Relaxed structures from a DFT study of interstitial S inside the layer in free-standing monolayer 1T-PtS2

They can include metastable forms and reference structures, such as a clean host or a free molecule. Learned potentials proposed many of the starting structures, and made any amorphous part.

A slab (Pt25S51, charge -2), relaxed in r2SCAN+rVV10:
76
Lattice="17.6178 0 0 -8.8089 15.2574 0 0 0 18" pbc="T T F"
S 5.296 7.094 7.125
S 8.808 7.069 7.124
S 12.319 7.094 7.125
S 7.049 10.159 7.117
S 10.566 10.159 7.116
S 7.008 4.014 7.226
S 10.607 4.016 7.227
S -1.775 7.137 7.165
S 1.771 7.135 7.164
S -3.528 10.18 7.151
S -0.002 10.215 7.175
S 3.526 10.179 7.153
S 5.214 0.998 7.349
S 8.809 1.004 7.287
S 3.509 4.003 7.298
S 14.106 4.003 7.298
S -0.003 4.119 7.301
S -1.765 13.243 7.252
S 1.765 13.242 7.252
S -5.308 13.271 7.292
S 5.307 13.27 7.295
S 8.809 13.267 7.281
S 12.4 0.998 7.351
S 1.641 1.024 7.642
S 15.974 1.026 7.638
Pt -3.539 6.132 8.421
Pt 3.536 6.132 8.421
Pt 7.052 6.079 8.407
Pt 10.564 6.08 8.408
Pt 5.288 9.14 8.375
Pt 8.808 9.117 8.36
Pt 12.328 9.14 8.374
Pt -1.772 9.177 8.41
Pt 1.77 9.175 8.41
Pt 8.808 3.039 8.5
Pt -0.001 6.163 8.476
Pt 7.04 12.15 8.466
Pt -3.526 12.196 8.472
Pt 0 12.215 8.473
Pt 3.526 12.195 8.474
Pt 10.576 12.151 8.465
Pt -1.761 15.25 8.534
Pt 1.76 15.249 8.535
Pt 5.283 3.034 8.551
Pt 12.333 3.034 8.552
Pt -1.732 3.145 8.699
Pt 1.729 3.145 8.699
Pt -5.305 15.236 8.666
Pt 5.307 15.237 8.667
Pt 8.807 15.043 8.882
S 7.052 8.122 9.615
S 10.565 8.123 9.615
S -3.543 8.176 9.647
S 3.542 8.175 9.648
S 5.295 5.124 9.696
S 8.808 5.091 9.688
S 12.322 5.125 9.696
S -0.001 8.203 9.672
S -5.275 11.121 9.679
S 5.274 11.119 9.682
S 8.809 11.096 9.66
S -1.763 11.173 9.702
S 1.762 11.174 9.702
S 7.043 2.019 9.791
S 10.575 2.018 9.793
S -1.803 5.265 9.756
S 1.801 5.265 9.756
S -3.492 14.193 9.791
S 0.003 14.2 9.779
S 3.492 14.194 9.791
S 3.576 2.038 9.901
S 14.041 2.04 9.902
S -6.934 14.005 9.923
S 6.936 14.003 9.924
S -0.002 2.842 10.241
S -0.004 0.958 10.884

A slab (Pt25S51, charge -2), relaxed in r2SCAN+rVV10:
76
Lattice="17.6178 0 0 -8.8089 15.2574 0 0 0 18" pbc="T T F"
S 8.809 12.771 6.658
S 7.032 10.095 6.909
S 10.587 10.095 6.909
S 8.81 1.03 7.037
S 7.039 4.048 7.048
S 10.58 4.048 7.048
S 5.295 7.095 6.994
S 8.809 7.06 6.978
S 12.324 7.094 6.994
S -3.525 10.166 6.978
S 0.001 10.184 6.989
S 3.526 10.166 6.978
S -5.289 13.262 6.969
S -1.76 13.251 6.989
S 1.762 13.251 6.989
S 5.29 13.262 6.969
S 5.274 1.045 7.06
S 12.345 1.045 7.06
S 3.529 4.064 7.084
S 14.09 4.063 7.084
S -1.751 7.112 7.063
S 1.752 7.112 7.063
S 1.704 1.117 7.189
S 15.915 1.117 7.189
S 0.001 4.079 7.226
Pt 7.056 12.163 8.128
Pt 10.563 12.163 8.128
Pt 5.285 9.146 8.222
Pt 8.809 9.126 8.171
Pt 12.334 9.146 8.222
Pt -3.535 12.218 8.211
Pt 0.001 12.222 8.232
Pt 3.536 12.218 8.212
Pt 3.496 0.006 8.289
Pt 7.041 0.004 8.272
Pt 10.578 0.004 8.272
Pt 14.123 0.006 8.289
Pt 8.81 3.045 8.296
Pt 5.279 3.051 8.326
Pt 12.339 3.051 8.326
Pt -3.533 6.126 8.294
Pt 3.534 6.126 8.294
Pt 7.048 6.093 8.261
Pt 10.571 6.093 8.261
Pt -1.764 9.178 8.252
Pt 1.765 9.178 8.252
Pt 8.81 15.243 8.251
Pt 0 6.146 8.371
Pt -1.762 3.105 8.476
Pt 1.763 3.104 8.476
S -5.293 11.201 9.449
S 5.294 11.201 9.449
S 8.809 11.161 9.368
S -7.104 14.16 9.401
S 7.105 14.16 9.401
S 7.052 2.021 9.548
S 10.567 2.021 9.548
S 5.292 5.111 9.543
S 8.81 5.09 9.526
S 12.327 5.111 9.543
S 7.052 8.15 9.46
S 10.567 8.15 9.46
S -3.514 8.174 9.52
S 0 8.221 9.539
S 3.515 8.174 9.52
S -1.77 11.215 9.471
S 1.771 11.215 9.471
S -3.527 14.216 9.492
S 0.001 14.232 9.501
S 3.528 14.216 9.492
S 3.546 2.012 9.607
S 14.073 2.012 9.607
S -1.805 5.205 9.633
S 1.806 5.205 9.633
S 0 2.784 10.11
S -0.005 1.276 11.342

A slab (Pt25S51, charge -2, net moment 2 μB), relaxed in r2SCAN+rVV10:
76
Lattice="17.6178 0 0 -8.8089 15.2574 0 0 0 18" pbc="T T F"
S 5.304 7.098 7.137
S 8.806 7.073 7.145
S 12.314 7.103 7.131
S 7.051 10.159 7.117
S 10.564 10.159 7.117
S -1.725 7.149 7.178
S 1.716 7.158 7.168
S -3.522 10.206 7.16
S -0.001 10.179 7.176
S 3.518 10.205 7.16
S -1.776 13.253 7.245
S 5.23 1.017 7.348
S 8.806 1.008 7.285
S 12.385 1.016 7.345
S 3.502 4.006 7.291
S 7.027 4.022 7.257
S 10.588 4.022 7.257
S 14.116 4.009 7.289
S -5.293 13.284 7.284
S 1.772 13.257 7.252
S 5.291 13.281 7.279
S 8.808 13.269 7.258
S 0.003 4.064 7.368
S 1.611 1.056 7.599
S 16.006 1.054 7.602
Pt 3.545 6.126 8.429
Pt 7.041 6.093 8.429
Pt 10.576 6.094 8.428
Pt 14.067 6.125 8.429
Pt 8.807 9.127 8.367
Pt 12.326 9.15 8.378
Pt -1.764 9.179 8.42
Pt 1.762 9.178 8.42
Pt 5.288 9.15 8.378
Pt 7.034 12.162 8.445
Pt 10.581 12.161 8.446
Pt 10.579 0.001 8.538
Pt 8.809 3.04 8.518
Pt 0 6.181 8.504
Pt -3.528 12.217 8.474
Pt -0.002 12.234 8.472
Pt 3.526 12.216 8.474
Pt -1.772 15.254 8.538
Pt 5.269 3.056 8.559
Pt 12.347 3.054 8.556
Pt 5.286 15.243 8.647
Pt -1.756 3.155 8.695
Pt 1.758 3.154 8.697
Pt -5.293 15.246 8.65
Pt 8.809 15.087 8.846
S 7.049 8.14 9.629
S 10.567 8.14 9.628
S -3.543 8.167 9.637
S 3.538 8.171 9.638
S 8.807 11.12 9.647
S 5.322 5.115 9.745
S 8.805 5.104 9.713
S 12.304 5.118 9.739
S 0 8.245 9.709
S -5.285 11.137 9.672
S 5.283 11.14 9.67
S -1.756 11.184 9.694
S 1.753 11.178 9.698
S 7.053 2.047 9.79
S 10.565 2.044 9.791
S -1.817 5.269 9.776
S 1.814 5.272 9.774
S -3.469 14.185 9.813
S 3.469 14.185 9.815
S -0.002 14.258 9.779
S 3.538 2.062 9.893
S 14.077 2.06 9.889
S -6.958 14.029 9.878
S 6.951 14.03 9.877
S 0 2.849 10.244
S 0 0.971 10.883

A slab (Pt25S51, charge -2, net moment 2 μB), relaxed in r2SCAN+rVV10:
76
Lattice="17.6178 0 0 -8.8089 15.2574 0 0 0 18" pbc="T T F"
S 5.299 7.08 7.149
S 8.795 7.061 7.139
S 12.31 7.091 7.15
S 7.042 10.151 7.111
S 10.564 10.153 7.129
S 10.599 4.017 7.246
S -1.761 7.129 7.203
S 1.772 7.12 7.19
S -3.526 10.18 7.159
S -0.002 10.201 7.193
S 3.535 10.186 7.157
S 5.302 13.181 7.227
S 8.814 1.008 7.3
S 3.509 3.995 7.327
S 7.024 4.004 7.262
S 14.114 4.012 7.311
S -0.067 4.11 7.337
S -1.767 13.248 7.262
S 1.771 13.249 7.252
S -5.301 13.279 7.298
S 8.812 13.263 7.277
S 5.225 1 7.373
S 12.397 1.012 7.377
S 15.971 1.036 7.649
S 1.648 1.028 7.66
Pt -3.539 6.129 8.445
Pt 3.538 6.118 8.447
Pt 7.05 6.075 8.434
Pt 10.561 6.09 8.433
Pt 5.291 9.136 8.381
Pt 8.814 9.109 8.372
Pt 12.326 9.143 8.389
Pt -1.77 9.184 8.431
Pt 1.761 9.163 8.424
Pt 8.819 3.037 8.526
Pt 0.003 6.171 8.51
Pt 7.038 12.143 8.452
Pt -3.522 12.198 8.482
Pt 0.005 12.213 8.476
Pt 3.533 12.2 8.467
Pt 10.577 12.152 8.465
Pt -1.761 15.251 8.549
Pt 1.775 15.251 8.545
Pt 5.274 3.033 8.582
Pt 12.34 3.044 8.575
Pt -1.758 3.152 8.714
Pt 1.744 3.151 8.726
Pt -5.297 15.233 8.679
Pt 5.308 15.234 8.674
Pt 8.806 15.064 8.877
S 7.054 8.126 9.627
S 5.292 5.12 9.732
S 8.813 5.098 9.712
S 12.331 5.13 9.728
S 10.58 8.131 9.652
S -3.544 8.17 9.659
S -0.012 8.215 9.715
S 3.538 8.166 9.652
S -5.278 11.128 9.68
S 5.28 11.12 9.67
S 8.807 11.102 9.663
S -1.751 11.184 9.713
S 1.77 11.173 9.697
S 7.052 2.022 9.809
S 10.569 2.023 9.808
S -1.82 5.265 9.799
S 1.801 5.265 9.787
S -3.483 14.2 9.813
S 0.007 14.216 9.768
S 3.505 14.179 9.784
S -6.951 14.011 9.914
S 6.955 13.992 9.897
S 3.608 2.004 9.955
S 14.074 2.153 9.957
S -0.012 2.846 10.249
S -0.035 0.964 10.889

A slab (Pt25S51), relaxed in r2SCAN+rVV10:
76
Lattice="17.6178 0 0 -8.8089 15.2574 0 0 0 18" pbc="T T F"
S 15.862 1.016 6.824
S 1.766 1.009 8.674
S 5.285 1.017 8.67
S 8.81 1.016 8.669
S 12.33 1.009 8.672
S 15.858 1.016 8.743
S -0.005 4.075 8.674
S 3.523 4.068 8.668
S 7.047 4.068 8.668
S 10.571 4.068 8.666
S 14.099 4.075 8.672
S -1.761 7.125 8.674
S 1.761 7.119 8.67
S 5.285 7.12 8.668
S 8.809 7.12 8.667
S 12.333 7.12 8.669
S -3.522 10.172 8.674
S 0 10.172 8.674
S 3.524 10.172 8.67
S 7.048 10.172 8.668
S 10.571 10.172 8.67
S -5.28 13.22 8.674
S -1.761 13.222 8.674
S 1.758 13.22 8.673
S 5.278 13.224 8.673
S 8.818 13.223 8.673
Pt 7.047 0 9.916
Pt -1.762 3.067 9.922
Pt 1.762 3.051 9.913
Pt 5.286 3.052 9.913
Pt 8.809 3.052 9.912
Pt 12.332 3.052 9.911
Pt -3.524 6.109 9.919
Pt 0.001 6.109 9.92
Pt 3.524 6.103 9.914
Pt 7.047 6.103 9.912
Pt 10.57 6.103 9.912
Pt -5.285 9.154 9.916
Pt -1.761 9.156 9.92
Pt 1.762 9.154 9.916
Pt 5.286 9.154 9.913
Pt 8.809 9.154 9.913
Pt -7.041 12.202 9.92
Pt -3.521 12.204 9.92
Pt -0.001 12.205 9.92
Pt 3.519 12.202 9.919
Pt 7.048 12.204 9.912
Pt -8.795 15.25 9.921
Pt 5.272 15.249 9.922
Pt -5.279 15.254 9.92
Pt 1.756 15.255 9.919
S 0.005 2.036 11.168
S 3.525 2.035 11.159
S 7.048 2.035 11.158
S 10.57 2.036 11.158
S 14.089 2.038 11.167
S -1.762 5.117 11.176
S 1.763 5.085 11.159
S 5.286 5.086 11.158
S 8.808 5.086 11.157
S 12.331 5.085 11.158
S -3.524 8.14 11.164
S 0.001 8.141 11.165
S 3.525 8.137 11.159
S 7.047 8.136 11.157
S 10.57 8.136 11.158
S -5.282 11.186 11.165
S -1.761 11.188 11.167
S 1.76 11.186 11.165
S 5.287 11.188 11.158
S 8.809 11.187 11.159
S -7.02 14.224 11.176
S -3.519 14.239 11.165
S -0.003 14.239 11.165
S 3.497 14.225 11.176
S 7.048 14.234 11.168

A slab (Pt25S51), relaxed in HSE06:
76
Lattice="17.6268 0 0 -8.8134 15.2653 0 0 0 18" pbc="T T F"
S 15.867 1.017 6.837
S 1.77 1.01 8.701
S 5.289 1.016 8.702
S 8.814 1.016 8.702
S 12.333 1.01 8.701
S -0.002 4.08 8.701
S 3.526 4.071 8.697
S 7.051 4.07 8.697
S 10.576 4.071 8.696
S 14.105 4.08 8.7
S -1.762 7.13 8.707
S 1.762 7.125 8.702
S 5.288 7.124 8.697
S 8.815 7.124 8.697
S 12.341 7.125 8.701
S -3.523 10.178 8.709
S -0.001 10.178 8.709
S 3.525 10.177 8.702
S 7.051 10.176 8.697
S 10.578 10.177 8.701
S -5.282 13.227 8.707
S -1.762 13.228 8.709
S 1.758 13.227 8.707
S 5.279 13.228 8.701
S 8.824 13.228 8.701
S 15.865 1.018 8.758
Pt 7.051 0 9.929
Pt -1.762 3.068 9.925
Pt 1.765 3.054 9.92
Pt 5.289 3.054 9.923
Pt 8.814 3.054 9.923
Pt 12.338 3.054 9.919
Pt -3.526 6.112 9.93
Pt 0.002 6.112 9.931
Pt 3.527 6.106 9.923
Pt 7.051 6.106 9.921
Pt 10.576 6.106 9.923
Pt -5.287 9.159 9.929
Pt -1.762 9.161 9.935
Pt 1.763 9.159 9.929
Pt 5.289 9.159 9.923
Pt 8.814 9.159 9.923
Pt -7.045 12.208 9.931
Pt -3.523 12.211 9.935
Pt -0.001 12.211 9.935
Pt 3.521 12.208 9.931
Pt 7.051 12.211 9.92
Pt -8.8 15.258 9.926
Pt -5.281 15.263 9.931
Pt 1.757 15.263 9.931
Pt 5.275 15.258 9.925
S 3.526 2.038 11.148
S 7.051 2.038 11.149
S 10.577 2.038 11.148
S 1.765 5.088 11.148
S 5.29 5.089 11.147
S 8.813 5.089 11.146
S 12.337 5.088 11.148
S 3.528 8.14 11.149
S 7.051 8.141 11.147
S 10.575 8.14 11.149
S 5.29 11.193 11.148
S 8.812 11.193 11.148
S 0.005 2.038 11.151
S 14.098 2.038 11.151
S -1.762 5.112 11.162
S -3.526 8.144 11.158
S 0.002 8.144 11.158
S -5.286 11.192 11.158
S -1.762 11.195 11.162
S 1.762 11.192 11.158
S -7.03 14.236 11.163
S -3.522 14.248 11.158
S -0.002 14.248 11.158
S 3.506 14.236 11.162
S 7.051 14.243 11.151

A slab (Pt25S51, charge +1, net moment 1 μB), relaxed in HSE06:
76
Lattice="17.6268 0 0 -8.8134 15.2653 0 0 0 18" pbc="T T F"
S 15.421 1.277 7.515
S 1.861 0.911 7.691
S 5.288 0.996 7.733
S 8.798 1.012 7.734
S 12.281 1.047 7.706
S 3.52 4.024 7.677
S -0.03 4.059 7.701
S 7.035 4.062 7.71
S 10.55 4.086 7.717
S 14.048 4.107 7.708
S -1.763 7.13 7.748
S 1.752 7.12 7.694
S 5.286 7.125 7.681
S 8.814 7.141 7.71
S 12.336 7.14 7.735
S 3.524 10.188 7.692
S 7.089 10.203 7.676
S 10.597 10.186 7.733
S 1.757 13.228 7.744
S 8.957 13.191 7.688
S 5.285 13.262 7.696
S -3.5 10.181 7.788
S 0.003 10.175 7.755
S -5.224 13.193 7.803
S -1.753 13.206 7.786
S -8.73 15.213 8.33
Pt 14.051 0.036 8.93
Pt 1.735 3.024 8.923
Pt 5.28 3.042 8.94
Pt 8.796 3.059 8.946
Pt 12.301 3.075 8.946
Pt 15.808 3.082 8.935
Pt 0.002 6.095 8.94
Pt 3.524 6.089 8.898
Pt 7.044 6.11 8.919
Pt 10.562 6.118 8.946
Pt 1.78 9.15 8.936
Pt 5.303 9.169 8.897
Pt 8.819 9.171 8.94
Pt 3.537 12.217 8.936
Pt 7.064 12.25 8.918
Pt 10.561 0.003 8.964
Pt 14.092 6.118 8.967
Pt -1.744 9.148 8.993
Pt -5.277 9.157 8.984
Pt -6.991 12.197 9.02
Pt -3.486 12.19 9.041
Pt 0.02 12.202 8.992
Pt -5.246 15.221 9.021
Pt -1.755 15.257 8.982
S 1.778 5.034 10.108
S 5.28 5.086 10.137
S 3.559 8.123 10.121
S 7.048 8.149 10.137
S 5.343 11.21 10.105
S 3.511 2.035 10.187
S 7.041 2.044 10.181
S 10.555 2.047 10.179
S 14.058 2.06 10.181
S -1.765 5.097 10.187
S 8.794 5.099 10.16
S 12.318 5.101 10.18
S -3.521 8.135 10.212
S 0.037 8.114 10.181
S 10.563 8.145 10.182
S -5.275 11.162 10.246
S -1.719 11.171 10.245
S 1.806 11.179 10.179
S 8.806 11.207 10.185
S 0.008 14.248 10.21
S 3.519 14.246 10.183
S -3.49 14.253 10.245
S 6.781 14.139 10.338
S -0.04 2.332 10.35
Pt -8.747 15.235 10.445
S -6.745 14.071 10.485

A slab (Pt25S51, charge +1, net moment 1 μB), relaxed in HSE06:
76
Lattice="17.6268 0 0 -8.8134 15.2653 0 0 0 18" pbc="T T F"
S 15.423 1.278 7.514
S 1.861 0.911 7.694
S 5.29 0.997 7.734
S 8.8 1.014 7.734
S 12.283 1.048 7.706
S 3.522 4.025 7.679
S -0.027 4.06 7.701
S 7.036 4.063 7.71
S 10.551 4.087 7.716
S 14.051 4.108 7.706
S -1.761 7.131 7.746
S 1.754 7.121 7.694
S 5.287 7.127 7.682
S 8.815 7.143 7.71
S 12.338 7.141 7.733
S 3.526 10.189 7.693
S 7.09 10.205 7.677
S 10.598 10.188 7.732
S 1.759 13.23 7.745
S 8.959 13.192 7.688
S 5.286 13.264 7.696
S -3.497 10.182 7.787
S 0.005 10.177 7.755
S -5.222 13.195 7.803
S -1.751 13.207 7.787
S -8.729 15.212 8.332
Pt 14.052 0.037 8.93
Pt 1.737 3.025 8.924
Pt 5.282 3.044 8.941
Pt 8.798 3.06 8.945
Pt 12.303 3.077 8.944
Pt 15.81 3.082 8.934
Pt 0.004 6.096 8.939
Pt 3.526 6.09 8.899
Pt 7.045 6.111 8.919
Pt 10.564 6.12 8.945
Pt 1.782 9.151 8.937
Pt 5.305 9.171 8.898
Pt 8.821 9.172 8.939
Pt 3.539 12.218 8.936
Pt 7.065 12.252 8.918
Pt 10.563 0.004 8.964
Pt -3.533 6.12 8.965
Pt -1.741 9.15 8.993
Pt -5.275 9.158 8.982
Pt -6.989 12.198 9.02
Pt -3.484 12.191 9.041
Pt 0.022 12.203 8.992
Pt -5.244 15.222 9.022
Pt -1.753 15.259 8.983
S 1.78 5.035 10.108
S 5.282 5.088 10.138
S 3.561 8.124 10.122
S 7.051 8.151 10.137
S 5.345 11.212 10.106
S 3.513 2.036 10.188
S 7.043 2.046 10.181
S 10.557 2.049 10.178
S 14.06 2.061 10.18
S -1.764 5.098 10.186
S 8.796 5.101 10.16
S 12.32 5.102 10.178
S -3.519 8.136 10.211
S 0.038 8.115 10.181
S 10.566 8.146 10.18
S -5.273 11.162 10.245
S -1.717 11.172 10.244
S 1.808 11.18 10.18
S 8.808 11.209 10.185
S 0.01 14.249 10.211
S 3.521 14.248 10.183
S -3.488 14.255 10.246
S 6.784 14.142 10.337
S -0.039 2.334 10.352
Pt -8.747 15.232 10.446
S -6.743 14.072 10.486

A slab (Pt25S51), relaxed in HSE06:
76
Lattice="17.6268 0 0 -8.8134 15.2653 0 0 0 18" pbc="T T F"
S 7.053 10.157 7.144
S 10.572 10.158 7.144
S -1.756 7.132 7.221
S 1.755 7.131 7.222
S 5.3 7.096 7.167
S 8.812 7.073 7.165
S 12.324 7.096 7.165
S -3.526 10.201 7.193
S -0.001 10.207 7.215
S 3.524 10.201 7.194
S 8.812 1.008 7.296
S 3.504 4.011 7.31
S 7.031 4.017 7.265
S 10.593 4.018 7.264
S 14.121 4.012 7.306
S -5.294 13.282 7.308
S -1.769 13.256 7.269
S 1.768 13.255 7.268
S 5.293 13.282 7.307
S 8.813 13.261 7.272
S 5.228 1.007 7.367
S 12.398 1.007 7.364
S 0 4.09 7.393
S 1.643 1.022 7.624
S 15.983 1.022 7.622
Pt 3.538 6.125 8.438
Pt 7.052 6.089 8.424
Pt 10.573 6.09 8.423
Pt 14.087 6.125 8.435
Pt 5.292 9.147 8.386
Pt 8.813 9.127 8.369
Pt 12.333 9.147 8.386
Pt -1.768 9.182 8.429
Pt 1.767 9.182 8.429
Pt 7.041 12.161 8.449
Pt 7.044 -0.001 8.528
Pt 10.582 -0.001 8.527
Pt 8.813 3.041 8.504
Pt 12.348 3.048 8.548
Pt -0.001 6.171 8.507
Pt -3.527 12.213 8.475
Pt -0.001 12.223 8.472
Pt 3.526 12.213 8.474
Pt 10.584 12.161 8.45
Pt 5.278 3.047 8.551
Pt -5.307 15.252 8.648
Pt 5.306 15.252 8.646
Pt -1.759 3.143 8.684
Pt 1.758 3.143 8.687
Pt 8.812 15.077 8.842
S 7.054 8.135 9.609
S 10.571 8.134 9.608
S -3.544 8.162 9.632
S 3.542 8.162 9.633
S 8.812 11.118 9.63
S 5.293 5.129 9.693
S 8.813 5.103 9.679
S 12.332 5.129 9.691
S -0.001 8.215 9.678
S -5.287 11.138 9.655
S 5.285 11.138 9.655
S -1.765 11.189 9.678
S 1.764 11.189 9.678
S 0 14.239 9.726
S 7.058 2.039 9.758
S 10.568 2.039 9.756
S -1.81 5.249 9.759
S 1.807 5.249 9.761
S -3.497 14.208 9.765
S 3.496 14.208 9.764
S 3.54 2.064 9.866
S 14.085 2.064 9.862
S -6.97 14.034 9.864
S 6.968 14.034 9.862
S -0.002 2.831 10.206
S -0.004 0.961 10.856

A slab (Pt25S51, net moment 2 μB), relaxed in HSE06:
76
Lattice="17.6268 0 0 -8.8134 15.2653 0 0 0 18" pbc="T T F"
S 1.985 0.974 7.605
S 15.418 1.322 7.567
S 8.989 13.016 7.6
S -0.048 4.089 7.744
S 14.012 4.13 7.74
S 10.598 10.122 7.723
S 7.074 10.192 7.727
S 5.297 0.994 7.802
S 8.799 1.009 7.814
S 12.289 1.037 7.791
S 3.514 4.034 7.754
S 7.02 4.055 7.789
S 10.523 4.074 7.77
S -1.767 7.141 7.782
S 1.765 7.128 7.751
S 5.274 7.126 7.765
S 8.787 7.114 7.754
S 12.314 7.124 7.752
S -3.492 10.172 7.805
S 0.02 10.185 7.795
S 3.542 10.197 7.755
S -5.206 13.178 7.806
S -1.737 13.215 7.833
S 1.774 13.242 7.813
S 5.304 13.288 7.761
S -8.693 15.204 7.819
Pt 7.104 12.263 8.942
Pt 10.571 0.005 9.044
Pt 14.07 0.055 8.999
Pt 1.708 3.025 8.961
Pt 5.264 3.034 9.015
Pt 8.785 3.053 9.02
Pt 12.29 3.081 8.995
Pt 15.765 3.149 8.97
Pt -0.005 6.114 8.986
Pt 3.514 6.09 8.977
Pt 7.031 6.104 8.993
Pt 10.55 6.111 8.985
Pt 14.076 6.136 8.996
Pt -5.273 9.141 8.996
Pt -1.738 9.157 9.026
Pt 1.789 9.161 8.991
Pt 5.308 9.18 8.972
Pt 8.817 9.154 8.965
Pt -6.974 12.136 8.992
Pt 0.031 12.207 9.044
Pt 3.559 12.232 8.996
Pt -5.252 15.202 9.042
Pt -3.48 12.181 9.062
Pt -1.757 15.251 9.05
Pt 0.189 0.087 10.203
S 3.476 2.01 10.223
S 10.554 2.05 10.249
S 14.053 2.092 10.22
S 1.748 5.035 10.171
S 5.265 5.08 10.219
S 8.79 5.099 10.225
S 12.312 5.116 10.216
S -1.781 5.163 10.241
S 0.037 8.136 10.228
S 3.553 8.134 10.196
S 10.569 8.142 10.205
S -3.516 8.158 10.249
S 7.055 8.152 10.2
S 1.816 11.187 10.234
S 5.37 11.241 10.168
S 8.836 11.189 10.186
S 7.028 2.034 10.257
S -0.14 2.334 10.34
S -5.252 11.137 10.262
S -1.715 11.171 10.281
S -3.502 14.225 10.289
S 0.002 14.235 10.284
S 3.533 14.241 10.262
S 6.937 14.226 10.293
S -6.786 13.981 10.433

A slab (Pt25S51, charge -1, net moment 1 μB), relaxed in HSE06:
76
Lattice="17.6268 0 0 -8.8134 15.2653 0 0 0 18" pbc="T T F"
S 2.02 1.15 7.647
S 15.547 1.215 7.636
S 8.84 12.901 7.643
S 5.329 1.046 7.766
S 8.811 1.031 7.797
S 12.292 1.055 7.771
S -0.009 4.091 7.785
S 3.573 4.086 7.758
S 7.063 4.077 7.801
S 10.561 4.081 7.808
S 14.048 4.099 7.779
S -1.77 7.128 7.802
S 1.766 7.126 7.786
S 5.3 7.116 7.788
S 8.816 7.108 7.804
S 12.328 7.119 7.806
S 7.064 10.124 7.76
S 10.577 10.122 7.776
S -3.523 10.17 7.806
S 0 10.177 7.79
S 3.528 10.172 7.783
S -5.266 13.213 7.794
S -1.757 13.231 7.798
S 1.757 13.236 7.791
S 5.274 13.228 7.776
S 0.032 0 7.871
Pt 7.055 0 9.023
Pt 10.569 0.002 9.023
Pt 14.059 0.007 8.993
Pt 1.775 3.081 8.988
Pt 5.299 3.059 9.015
Pt 8.811 3.055 9.035
Pt 12.322 3.064 9.026
Pt 15.837 3.093 9.003
Pt -3.529 6.114 9.034
Pt 0.001 6.115 9.018
Pt 3.528 6.108 9.011
Pt 7.051 6.105 9.029
Pt 10.573 6.106 9.039
Pt 8.815 9.144 9.02
Pt -5.283 9.154 9.034
Pt -1.758 9.16 9.028
Pt 1.765 9.16 9.013
Pt 5.289 9.155 9.011
Pt -7.025 12.175 9.007
Pt -3.514 12.206 9.029
Pt 0.003 12.211 9.021
Pt 3.522 12.21 9.009
Pt 7.038 12.183 8.985
Pt -5.251 15.259 9
Pt 17.625 0 10.218
S 3.527 2.038 10.222
S 14.09 2.041 10.233
S 1.765 5.094 10.232
S 5.28 5.091 10.247
S 0.009 8.148 10.248
S 3.52 8.144 10.244
S 7.043 8.144 10.249
S 1.764 11.191 10.242
S 5.283 11.192 10.229
S 8.811 11.188 10.228
S -3.514 14.243 10.248
S 3.514 14.237 10.242
S 7.048 2.03 10.254
S 10.571 2.029 10.258
S -1.758 5.111 10.256
S 8.809 5.089 10.267
S 12.341 5.095 10.264
S 10.58 8.144 10.262
S -3.511 8.151 10.269
S -5.27 11.186 10.259
S -1.75 11.192 10.255
S 6.829 14.122 10.348
S -0.001 14.236 10.257
S -0.004 2.29 10.355
S -6.832 14.12 10.364

A slab (Pt25S51, charge -1, net moment 1 μB), relaxed in HSE06:
76
Lattice="17.6268 0 0 -8.8134 15.2653 0 0 0 18" pbc="T T F"
S -1.782 7.146 7.197
S 1.757 7.123 7.213
S 5.306 7.089 7.179
S 8.804 7.075 7.18
S 12.302 7.106 7.16
S -3.538 10.195 7.184
S -0.005 10.204 7.201
S 3.532 10.195 7.182
S 7.057 10.154 7.151
S 10.563 10.162 7.158
S 8.816 1.008 7.3
S 7.034 4.022 7.276
S 10.59 4.028 7.259
S 14.096 4.021 7.291
S -0.159 4.163 7.277
S -5.3 13.272 7.316
S -1.769 13.251 7.27
S 1.773 13.254 7.254
S 5.303 13.281 7.3
S 8.822 13.26 7.288
S 5.238 0.998 7.4
S 12.4 1.011 7.36
S 3.52 3.989 7.361
S 15.991 1.029 7.626
S 1.679 1.029 7.684
Pt 3.534 6.118 8.445
Pt 7.048 6.085 8.443
Pt 10.566 6.091 8.43
Pt 14.074 6.132 8.419
Pt 5.291 9.144 8.389
Pt 8.808 9.128 8.385
Pt 12.327 9.149 8.39
Pt -1.774 9.185 8.418
Pt 1.767 9.178 8.414
Pt 8.818 3.037 8.511
Pt 12.34 3.049 8.546
Pt -0.021 6.178 8.477
Pt -3.522 12.205 8.477
Pt 0.005 12.219 8.462
Pt 3.531 12.211 8.462
Pt 7.044 12.163 8.454
Pt 10.585 12.164 8.471
Pt -1.757 15.255 8.541
Pt 1.775 15.26 8.521
Pt 5.292 3.03 8.588
Pt 5.312 15.255 8.641
Pt -1.78 3.158 8.667
Pt 1.753 3.156 8.719
Pt -5.283 15.238 8.686
Pt 8.821 15.084 8.859
S 7.047 8.137 9.625
S 10.569 8.136 9.622
S -3.544 8.166 9.624
S 3.533 8.17 9.63
S 8.806 11.12 9.647
S 5.287 5.125 9.711
S 8.815 5.095 9.691
S 12.329 5.129 9.687
S -1.824 5.263 9.734
S 1.771 5.263 9.736
S 0.001 8.222 9.669
S -5.279 11.136 9.665
S 5.281 11.14 9.653
S -1.751 11.189 9.679
S 1.769 11.186 9.663
S 0.018 14.226 9.727
S 7.086 2.022 9.779
S 10.57 2.024 9.764
S -3.468 14.184 9.785
S 3.501 14.202 9.754
S 14.072 2.056 9.866
S -6.967 14.036 9.888
S 6.963 14.037 9.864
S 3.701 1.956 9.979
S -0.025 2.861 10.177
S -0.051 0.992 10.849
